Relaxed structures: monolayer ZrSe2 on Sc(10-10)

The learned potential PET-MAD placed the sheet on the contact. DFT then relaxed the sheet and the contact's outer planes.

The sheet on a slab of the contact (Sc48Se22Zr11), relaxed in r2SCAN+rVV10:
81
Lattice="0 6.5685 0 -20.8577 -3.2842 0 0 0 25.6715" pbc="T T F"
Sc -18.25 -1.642 7.048
Sc -13.036 -1.642 7.048
Sc -18.25 1.642 7.048
Sc -13.036 1.642 7.048
Sc -7.822 1.642 7.048
Sc -2.607 1.642 7.048
Sc -7.822 4.926 7.048
Sc -2.607 4.926 7.048
Sc -15.643 0 8.059
Sc -10.429 0 8.059
Sc -5.214 0 8.059
Sc 0 0 8.059
Sc -15.643 3.284 8.059
Sc -10.429 3.284 8.059
Sc -5.214 3.284 8.059
Sc 0 3.284 8.059
Sc -18.25 0 9.8
Sc -13.036 0 9.8
Sc -7.822 0 9.8
Sc -2.607 0 9.8
Sc -18.25 3.284 9.8
Sc -13.036 3.284 9.8
Sc -7.822 3.284 9.8
Sc -2.607 3.284 9.8
Sc -15.643 -1.642 10.847
Sc -10.429 -1.642 10.847
Sc -15.643 1.642 10.847
Sc -10.429 1.642 10.847
Sc -5.214 1.642 10.847
Sc 0 1.642 10.847
Sc -5.214 4.926 10.847
Sc 0 4.926 10.847
Sc -13.005 -1.672 12.552
Sc -7.855 1.614 12.56
Sc -18.219 1.657 12.634
Sc -2.658 1.669 12.649
Sc -2.635 4.942 12.636
Sc -18.196 -1.615 12.656
Sc -13 1.648 12.667
Sc -7.862 4.933 12.67
Sc -10.479 -0.032 13.569
Sc -20.855 0.103 13.558
Sc -5.278 0.077 13.569
Sc -10.391 3.257 13.563
Sc -15.575 3.36 13.571
Sc -15.525 -0.069 13.709
Sc -5.325 3.215 13.71
Sc 0.001 6.501 13.74
Se -13.425 -1.594 15.224
Se -7.409 1.695 15.228
Se -17.122 -1.627 15.29
Se -19.028 1.668 15.261
Se -11.553 1.673 15.333
Se -3.716 1.657 15.282
Se -9.296 4.95 15.331
Se -1.813 4.952 15.263
Se -15.056 1.735 15.526
Se -5.781 5.02 15.528
Se -20.843 -1.54 15.576
Zr -9.487 0.602 16.912
Zr -11.365 3.886 16.922
Zr -17.112 0.593 16.983
Zr -3.727 3.87 16.979
Zr -18.892 -2.703 17.084
Zr -20.849 0.646 17.129
Zr -1.949 0.589 17.078
Zr -5.627 0.653 17.089
Zr -15.197 3.938 17.091
Zr -13.246 0.577 17.155
Zr -7.593 3.873 17.16
Se -11.29 -0.526 18.531
Se -9.544 2.756 18.529
Se -18.94 -0.495 18.622
Se -15.214 -0.451 18.611
Se -3.786 -0.538 18.613
Se -7.6 -0.447 18.577
Se -17.048 2.75 18.613
Se -13.239 2.828 18.583
Se -5.628 2.833 18.609
Se -1.899 2.789 18.625
Se -20.851 2.85 18.607

The sheet on a slab of the contact (Sc64Se22Zr11), relaxed in r2SCAN+rVV10:
97
Lattice="0 6.5685 0 -20.8577 -3.2842 0 0 0 28.5385" pbc="T T F"
Sc -18.25 0 7.036
Sc -13.036 0 7.036
Sc -7.822 0 7.036
Sc -2.607 0 7.036
Sc -18.25 3.284 7.036
Sc -13.036 3.284 7.036
Sc -7.822 3.284 7.036
Sc -2.607 3.284 7.036
Sc -15.643 -1.642 8.06
Sc -10.429 -1.642 8.06
Sc -15.643 1.642 8.06
Sc -10.429 1.642 8.06
Sc -5.214 1.642 8.06
Sc 0 1.642 8.06
Sc -5.214 4.926 8.06
Sc 0 4.926 8.06
Sc -18.25 -1.642 9.776
Sc -13.036 -1.642 9.776
Sc -18.25 1.642 9.776
Sc -13.036 1.642 9.776
Sc -7.822 1.642 9.776
Sc -2.607 1.642 9.776
Sc -7.822 4.926 9.776
Sc -2.607 4.926 9.776
Sc -15.643 0 10.818
Sc -10.429 0 10.818
Sc -5.214 0 10.818
Sc 0 0 10.818
Sc -15.643 3.284 10.818
Sc -10.429 3.284 10.818
Sc -5.214 3.284 10.818
Sc 0 3.284 10.818
Sc -18.25 0 12.729
Sc -13.036 0 12.729
Sc -7.822 0 12.729
Sc -2.607 0 12.729
Sc -18.25 3.284 12.729
Sc -13.036 3.284 12.729
Sc -7.822 3.284 12.729
Sc -2.607 3.284 12.729
Sc -15.643 -1.642 13.728
Sc -10.429 -1.642 13.728
Sc -15.643 1.642 13.728
Sc -10.429 1.642 13.728
Sc -5.214 1.642 13.728
Sc 0 1.642 13.728
Sc -5.214 4.926 13.728
Sc 0 4.926 13.728
Sc -13.007 1.613 15.423
Sc -7.852 4.898 15.429
Sc -18.224 -1.633 15.503
Sc -13.006 -1.638 15.54
Sc -7.854 1.647 15.54
Sc -18.2 1.665 15.514
Sc -2.631 1.652 15.504
Sc -2.655 4.949 15.512
Sc -20.856 -3.179 16.441
Sc -10.395 -0.027 16.442
Sc -10.469 3.254 16.446
Sc -15.577 0.078 16.451
Sc -5.278 3.364 16.451
Sc -5.314 -0.074 16.585
Sc -15.537 3.211 16.584
Sc 0.002 3.213 16.61
Se -19.031 -1.622 18.131
Se -13.424 1.689 18.085
Se -1.813 1.662 18.132
Se -3.712 4.935 18.149
Se -7.413 4.974 18.087
Se -11.558 -1.617 18.202
Se -17.131 1.651 18.152
Se -9.289 1.663 18.2
Se -15.046 -1.555 18.392
Se -20.846 1.737 18.446
Se -5.792 1.73 18.395
Zr -11.331 0.586 19.792
Zr -3.747 0.576 19.845
Zr -17.09 3.861 19.845
Zr -9.516 3.869 19.786
Zr -20.851 -2.653 20.003
Zr -18.894 0.588 19.957
Zr -15.216 0.647 19.954
Zr -7.597 0.605 20.044
Zr -13.244 3.884 20.042
Zr -5.62 3.93 19.956
Zr -1.947 3.874 19.952
Se -9.534 -0.542 21.408
Se -11.305 2.745 21.41
Se -7.603 2.846 21.45
Se -17.053 -0.544 21.477
Se -5.634 -0.46 21.48
Se -20.85 -0.442 21.477
Se -13.239 -0.441 21.451
Se -3.784 2.74 21.478
Se -18.934 2.791 21.492
Se -15.208 2.823 21.481
Se -1.906 6.073 21.494
